Relaxed crystal structures

LiLa6Al3Se14 (P3), relaxed in r2SCAN:
{"group": "P3", "cell": {"a": 10.589, "c": 6.422}, "sites": [["La", "3d", 0.1454, 0.3752, 0.25], ["La", "3d", 0.8525, 0.6255, 0.7525], ["Al", "1a", 0, 0, 0.0507], ["Li", "1a", 0, 0, 0.5379], ["Al", "1b", "1/3", "2/3", 0.6691], ["Al", "1c", "2/3", "1/3", 0.1663], ["Se", "1b", "1/3", "2/3", 0.0355], ["Se", "1c", "2/3", "1/3", 0.5332], ["Se", "3d", 0.2347, 0.1427, 0.2903], ["Se", "3d", 0.7698, 0.863, 0.8219], ["Se", "3d", 0.5215, 0.0956, 0.022], ["Se", "3d", 0.4815, 0.9044, 0.5262]]}

LaHgAlSe4 (Ama2), relaxed in r2SCAN:
{"group": "Ama2", "cell": {"a": 10.59, "b": 10.493, "c": 6.742}, "sites": [["La", "4a", 0, 0, 0], ["Al", "4b", 0.25, 0.2833, 0.988], ["Hg", "4b", 0.25, 0.1761, 0.4449], ["Se", "8c", 0.0687, 0.271, 0.2003], ["Se", "4b", 0.25, 0.0855, 0.7997], ["Se", "4b", 0.25, 0.438, 0.7345]]}

LaAl3P4 (Ama2), relaxed in r2SCAN:
{"group": "Ama2", "cell": {"a": 10.403, "b": 10.071, "c": 6.491}, "sites": [["La", "4a", 0, 0, 0], ["Al", "4b", 0.25, 0.2995, -0.0061], ["Al", "8c", 0.1128, 0.1482, 0.5011], ["P", "8c", 0.0676, 0.2814, 0.2013], ["P", "4b", 0.25, 0.1121, 0.7815], ["P", "4b", 0.25, 0.4939, 0.7942]]}

LaAg2AlS4 (I-42m), relaxed in r2SCAN:
{"group": "I-42m", "cell": {"a": 6.9, "c": 7.251}, "sites": [["La", "2a", 0, 0, 0], ["Al", "2b", 0, 0, 0.5], ["Ag", "4d", 0, 0.5, 0.25], ["S", "8i", 0.1893, 0.1893, 0.3246]]}

LaAlGeSe4 (Ama2), relaxed in r2SCAN:
{"group": "Ama2", "cell": {"a": 10.151, "b": 10.047, "c": 7.428}, "sites": [["La", "4a", 0, 0, 0], ["Al", "4b", 0.25, 0.2829, 0.9832], ["Ge", "4b", 0.25, 0.1874, 0.3958], ["Se", "8c", 0.0639, 0.2733, 0.1816], ["Se", "4b", 0.25, 0.0816, 0.8155], ["Se", "4b", 0.25, 0.4549, 0.7627]]}
